Relaxed structures: P42/nmc HfO2(100) on P42/mnm MgH2(110)

3 cells of HfO2(100) on 3 of MgH2(110), with [011] along [1-10]; the film is strained by +2.6% and +0.2% in the plane and −1.4% along its normal. The learned potential PET-MAD placed the film on the substrate, for up to three pairs of terminations. DFT then relaxed up to 6 Å on each side of the interface, with the rest of the substrate held and the rest of the film rigid, and the same atoms of each slab alone.

The strained slab of P42/nmc HfO2(100) alone (33 Hf and 66 O atoms), relaxed in r2SCAN+rVV10:
99
Lattice="0 6.3181 0 -8.9631 0 0 0 0 32" pbc="T T F"
O -1.597 1.529 7.148
O -5.989 1.668 7.107
O -4.584 3.635 7.148
O -0.013 3.774 7.107
O -7.572 5.741 7.148
O -3.001 5.88 7.107
Hf -3.85 1.525 7.418
Hf -6.838 3.631 7.418
Hf -0.862 5.737 7.418
Hf -6.803 0.517 8.664
Hf -0.828 2.623 8.664
Hf -3.815 4.729 8.664
O -4.633 0.425 8.921
O -0.11 0.465 8.934
O -7.62 2.531 8.921
O -3.098 2.571 8.935
O -1.645 4.637 8.921
O -6.085 4.677 8.934
O -7.133 0.022 10.678
O -1.158 2.128 10.678
O -4.146 4.234 10.678
O -2.662 0.062 10.844
Hf -3.641 1.862 10.827
O -5.65 2.168 10.845
Hf -6.628 3.968 10.827
O -8.637 4.274 10.844
Hf -0.653 6.074 10.827
O -8.959 0.645 12.484
O -4.487 0.632 12.484
Hf -6.559 0.864 12.484
O -7.474 2.738 12.484
O -2.983 2.751 12.484
Hf -0.584 2.97 12.484
O -1.499 4.844 12.484
O -5.971 4.857 12.484
Hf -3.572 5.076 12.484
O -7.165 0.003 14.242
O -2.678 0.019 14.241
Hf -3.595 1.894 14.242
O -5.666 2.125 14.241
O -1.19 2.109 14.242
Hf -6.582 4 14.242
O -8.653 4.231 14.241
O -4.177 4.215 14.242
Hf -0.607 6.106 14.242
O -8.959 0.645 15.999
O -4.487 0.632 15.999
Hf -6.559 0.864 16
O -7.474 2.738 15.999
O -2.983 2.751 15.999
Hf -0.584 2.97 16
O -1.499 4.844 15.999
O -5.971 4.857 15.999
Hf -3.572 5.076 16
O -7.165 0.003 17.757
O -2.678 0.019 17.757
Hf -3.595 1.894 17.758
O -5.666 2.125 17.757
O -1.19 2.109 17.757
Hf -6.582 4 17.758
O -8.653 4.231 17.757
O -4.177 4.215 17.757
Hf -0.607 6.106 17.758
O -8.959 0.645 19.515
O -4.487 0.632 19.515
Hf -6.559 0.864 19.515
O -7.474 2.738 19.515
O -2.983 2.751 19.515
Hf -0.584 2.97 19.515
O -1.499 4.844 19.515
O -5.971 4.857 19.515
Hf -3.572 5.076 19.515
O -2.659 0.071 21.154
Hf -3.645 1.867 21.17
O -5.647 2.177 21.154
Hf -6.633 3.974 21.17
O -8.635 4.283 21.154
Hf -0.657 6.08 21.17
O -7.12 0.027 21.327
O -1.144 2.133 21.327
O -4.132 4.239 21.327
O -4.636 0.418 23.093
O -0.112 0.454 23.066
O -7.624 2.525 23.093
O -3.1 2.56 23.066
O -1.648 4.63 23.093
O -6.088 4.666 23.066
Hf -6.803 0.514 23.346
Hf -0.827 2.62 23.346
Hf -3.815 4.726 23.346
Hf -3.853 1.526 24.595
Hf -6.841 3.632 24.595
Hf -0.866 5.738 24.595
O -1.591 1.527 24.863
O -5.986 1.669 24.91
O -4.579 3.633 24.863
O -0.01 3.775 24.91
O -7.567 5.739 24.863
O -2.998 5.881 24.91
